Relaxed structures: RbMgAgTe2

In RbMgAgTe2, a fraction x of the Rb atoms was replaced by K. Every composition used one cell of 10 atoms with 2 of these sites, and the atoms and the lattice relaxed.

RbMgAgTe2 (I-4m2), relaxed in PBEsol+D3(BJ) (VASP):
{"group": "I-4m2", "cell": {"a": 4.378, "c": 14.909}, "sites": [["Ag", "2d", 0, 0.5, 0.75], ["Mg", "2c", 0, 0.5, 0.25], ["Rb", "2a", 0, 0, 0], ["Te", "4e", 0, 0, 0.3682]]}

KRbMg2Ag2Te4 (C222), relaxed in PBEsol (our DFT code):
{"group": "C222", "cell": {"a": 6.306, "b": 15.221, "c": 6.303}, "sites": [["Ag", "4k", 0.25, 0.25, 0.2507], ["K", "2a", 0, 0, 0], ["Mg", "4k", 0.25, 0.25, 0.7495], ["Rb", "2c", 0, 0.5, 0.5], ["Te", "4g", 0, 0.365, 0], ["Te", "4h", 0, 0.1345, 0.5]]}

KRbMg2Ag2Te4 (C222), relaxed in r2SCAN (our DFT code):
{"group": "C222", "cell": {"a": 6.402, "b": 15.488, "c": 6.399}, "sites": [["Ag", "4k", 0.25, 0.25, 0.2508], ["K", "2a", 0, 0, 0], ["Mg", "4k", 0.25, 0.25, 0.7496], ["Rb", "2c", 0, 0.5, 0.5], ["Te", "4g", 0, 0.3624, 0], ["Te", "4h", 0, 0.1371, 0.5]]}

KRbMg2Ag2Te4 (C222), relaxed in PBEsol+D3(BJ) (VASP):
{"group": "C222", "cell": {"a": 6.162, "b": 14.825, "c": 6.159}, "sites": [["Ag", "4k", 0.25, 0.25, 0.2507], ["K", "2a", 0, 0, 0], ["Mg", "4k", 0.25, 0.25, 0.7495], ["Rb", "2c", 0, 0.5, 0.5], ["Te", "4g", 0, 0.3695, 0], ["Te", "4h", 0, 0.13, 0.5]]}

KRbMg2Ag2Te4 (C222), relaxed in SCAN (VASP):
{"group": "C222", "cell": {"a": 6.367, "b": 15.426, "c": 6.34}, "sites": [["Ag", "4k", 0.25, 0.25, 0.254], ["K", "2a", 0, 0, 0], ["Mg", "4k", 0.25, 0.25, 0.7494], ["Rb", "2c", 0, 0.5, 0.5], ["Te", "4g", 0, 0.3622, 0], ["Te", "4h", 0, 0.1365, 0.5]]}

KMgAgTe2 (I-4m2), relaxed in HSE06 (our DFT code):
{"group": "I-4m2", "cell": {"a": 4.519, "c": 15.381}, "sites": [["Ag", "2d", 0, 0.5, 0.75], ["K", "2a", 0, 0, 0], ["Mg", "2c", 0, 0.5, 0.25], ["Te", "4e", 0, 0, 0.3637]]}
